Monoclinic CaSnN2O8 from first principles

CaSnN2O8 was built from CaSnP2O8 (C2/m; itself a constructed crystal) by replacing P by N.

How was it computed?
Structure relaxed by HSE06 in our DFT code. Relaxed separately: r2SCAN (our DFT code) and the machine-learned potential MACE-MPA-0.

Computing times, on virtual CPUs of a shared AMD EPYC server
Method | k-points | One run
HSE06 (our DFT code) | 6×6×4 | 72 s on 2 CPUs
r2SCAN (our DFT code) | 6×6×4 | 58 s on 1 CPU
revTPSS (VASP) | 6×6×4 | not given
DD-RSH-CAM (our DFT code) | 4×4×2 | 87 s on 1 CPU
HSE06+BSE (VASP) | 7×7×4 | not given
MACE-MPA-0 | n/a | under 1 s on 1 CPU
One run is the wall time to compute the 12-atom cell from scratch, at fixed geometry with those k-points, plus any analysis of its bands, orbitals and charges, which differs between methods. One run of DD-RSH-CAM (our DFT code) leaves out the run for its permittivity. The time of a method with +BSE in its name includes its semilocal bands and screening, but not the run whose gap it borrows.

A machine-learned potential finds that this structure, once disturbed, distorts and gains at least 11 meV per atom.

Where are the atoms?
The crystal is monoclinic (C2/m). Its primitive cell in POSCAR format:
CaSnN2O8
1.0
3.7825 -2.4412 -0.1028
3.7825 2.4412 -0.1028
-0.2503 0 7.2286
O N Ca Sn
8 2 1 1
Direct
0.2682 0.2682 0.561
0.7318 0.7318 0.439
0.2894 0.2894 0.8756
0.7106 0.7106 0.1244
0.7519 0.2917 0.2802
0.2481 0.7083 0.7198
0.7083 0.2481 0.7198
0.2917 0.7519 0.2802
0.3674 0.3674 0.7217
0.6326 0.6326 0.2783
0 0 0
0 0 0.5

What is known of its stability?
At 0 K, HSE06 finds it unstable, with imaginary vibration at the zone centre (down to 119i cm⁻¹).

What does the calculation predict?
Band gap (eV): HSE06 gives 4.70, r2SCAN gives 3.32
Formation energy (eV/atom): HSE06 gives −0.771, r2SCAN gives −0.878, MACE-MPA-0 gives −0.965
Volume per atom (Å³): HSE06 gives 11.11, r2SCAN gives 11.13, MACE-MPA-0 gives 11.95
Harmonic-mean electron mass (m_e): r2SCAN gives 0.648

In HSE06 the gap is nearly direct. The hybrid DD-RSH-CAM in our DFT code disagrees on the band gap, giving 6.97 eV. TASK in the program GPAW has no result, as it didn't converge within the allowed steps. Excitons were added by the Bethe-Salpeter equation (HSE06+BSE, in VASP), on r2SCAN bands moved rigidly to the gap of HSE06. In tests, such excitons' binding energies lay 10 to 90% above those of published calculations. The ions are held still. In a polar crystal their screening weakens the real binding, at times severalfold if it is well under 1 eV. The equation's k-mesh and limited bands can put its refractive index 5% off, or 10% near the absorption edge. HSE06's gap is often 1 to 3 eV too narrow in a wide-gap crystal, and about 1 eV in a thin film, which puts the excitons too low by as much, and an index up to 15% too high. In HSE06+BSE, the lowest direct exciton's binding energy is 0.94 eV and the mean refractive index at 589 nm is 1.85. The binding energy counts from the smallest direct gap, and that exciton is dark or weak.